Relaxed structures from a DFT study of a vacancy of In in In2O3 (Ia-3)

They can include metastable forms and reference structures, such as a clean host or a free molecule. Learned potentials proposed many of the starting structures, and made any amorphous part.

A periodic cell (In63O96, charge -3), relaxed in r2SCAN:
159
Lattice="-10.1569 0 10.1569 -10.1569 0 -10.1569 0 -10.1569 -10.1569" pbc="T T T"
In -10.539 -10.11 -17.743
O -8.893 -9.031 -16.835
O -11.54 -9.086 -16.172
In -10.205 -7.587 -15.617
In -7.624 -9.787 -15.255
O -13.692 -8.97 -14.098
O -9.027 -8.561 -14.049
O -11.283 -6.678 -13.971
O -6.27 -9.044 -13.673
In -9.814 -10.138 -12.727
In -4.709 -10.137 -12.69
In -12.706 -7.625 -12.689
In -7.618 -7.618 -12.696
In -10.528 -5.098 -12.702
O -11.36 -9.053 -11.72
O -8.966 -6.191 -11.719
O -3.954 -8.557 -11.421
O -8.604 -8.965 -11.286
O -14.129 -8.594 -11.339
O -6.21 -6.675 -11.342
O -11.27 -3.516 -11.348
O -11.736 -6.286 -11.234
In -10.163 -7.618 -10.504
In -12.702 -9.812 -10.157
In -12.697 -4.731 -10.151
In -2.509 -9.775 -10.109
In -7.612 -5.448 -10.137
In -15.237 -7.613 -9.811
In -5.032 -7.648 -9.775
In -10.177 -2.533 -9.787
O -3.696 -6.149 -9.219
O -16.8 -8.954 -9.053
O -0.938 -8.774 -9.086
O -6.731 -8.961 -9.031
O -11.279 -8.587 -8.958
O -13.666 -6.277 -9.035
O -8.595 -3.887 -9.043
O -14.133 -3.515 -8.954
O -11.758 -1.264 -9.031
O -9.08 -6.657 -8.948
O -4.009 -9.221 -8.774
O -14.038 -9.035 -8.586
O -16.419 -6.185 -8.593
O -6.344 -6.204 -8.557
O -11.365 -4.001 -8.578
O -8.972 -1.131 -8.56
In -15.584 -10.151 -7.617
In -17.769 -7.609 -7.624
In -12.697 -7.618 -7.617
In -7.625 -7.627 -7.61
In -14.891 -5.078 -7.612
In -9.81 -5.084 -7.617
In -4.697 -5.126 -7.648
In -12.704 -2.545 -7.608
In -7.618 -2.539 -7.617
O -6.265 -3.948 -6.674
O -8.975 -9.05 -6.641
O -11.356 -6.2 -6.648
O -16.423 -3.959 -6.644
O -14.049 -1.136 -6.622
O -1.071 -6.015 -6.46
O -16.314 -8.578 -6.286
O -6.216 -8.613 -6.265
O -14.114 -6.648 -6.276
O -9.028 -3.525 -6.27
O -11.283 -1.652 -6.274
O -11.727 -8.958 -6.2
O -18.662 -6.274 -6.204
O -8.594 -6.281 -6.181
O -13.673 -3.896 -6.185
O -3.479 -3.814 -6.203
O -6.642 -1.191 -6.191
O -4.142 -6.461 -6.148
In -10.157 -7.623 -5.423
In -15.236 -2.537 -5.413
In -5.059 -2.545 -5.448
In -7.617 -9.822 -5.078
In -2.571 -5.46 -5.125
In -12.692 -5.423 -5.077
In -17.77 -4.736 -5.075
In -7.587 -4.735 -5.097
In -12.684 -0.335 -5.077
In -15.231 -7.617 -4.73
In -5.08 -7.605 -4.743
In -10.155 -2.545 -4.736
O -13.657 -8.949 -4
O -11.724 -3.892 -3.959
O -8.581 -1.19 -3.974
O -9.038 -8.591 -3.891
O -11.265 -6.641 -3.895
O -16.789 -6.27 -3.948
O -6.674 -6.266 -3.936
O -1.597 -3.893 -3.947
O -16.356 -3.51 -3.871
O -6.183 -3.501 -3.888
O -14.119 -1.574 -3.873
O -3.966 -1.562 -3.886
O -6.284 -9.04 -3.504
O -14.033 -6.182 -3.515
O -19.125 -3.975 -3.501
O -8.95 -3.958 -3.51
O -11.345 -1.142 -3.483
O -3.884 -6.204 -3.426
In -7.607 -2.528 -2.55
In -12.688 -7.611 -2.545
In -7.618 -7.618 -2.539
In -15.579 -5.097 -2.507
In -10.493 -5.078 -2.537
In -5.422 -5.076 -2.533
In -17.787 -2.551 -2.527
In -12.697 -2.539 -2.539
In -2.54 -2.539 -2.539
In -14.901 0 -2.54
O -11.353 -9.031 -1.651
O -8.952 -6.195 -1.573
O -14.048 -3.937 -1.594
O -3.887 -3.948 -1.552
O -16.443 -1.12 -1.568
O -6.269 -1.104 -1.577
O -6.198 -6.645 -1.186
O -11.274 -3.504 -1.205
O -19.211 -1.577 -1.189
O -9.038 -1.568 -1.207
O -8.563 -8.969 -1.141
O -11.701 -6.266 -1.136
O -16.813 -3.889 -1.103
O -6.647 -3.871 -1.12
O -13.67 -1.187 -1.119
O -3.483 -1.186 -1.13
In -10.157 -7.63 -0.334
In -15.239 -2.534 -0.342
In -5.06 -2.508 -0.343
In -7.62 -5.414 0
In -12.709 -4.744 0
In -17.807 -0.343 0.019
In -7.624 -0.343 -0.002
In -10.158 -2.541 0.336
O -8.584 -3.873 1.117
O -11.721 -1.183 1.107
O -9.021 -6.623 1.188
O -14.11 -3.427 1.196
O -16.366 -1.553 1.192
O -6.221 -1.595 1.188
O -11.345 -3.942 1.544
O -8.971 -1.119 1.567
In -12.69 -2.533 2.531
In -7.618 -2.539 2.54
In -10.503 0 2.535
In -5.414 -0.001 2.528
In -9.822 -5.078 2.552
O -14.028 -1.078 3.5
O -9.016 -3.484 3.892
O -11.261 -1.563 3.876
O -6.653 -1.205 3.962
In -12.697 -0.347 5.074
In -10.177 -2.571 5.422
O -8.59 -1.207 6.199
O -11.349 -1.13 6.632
In -9.815 -0.003 7.613
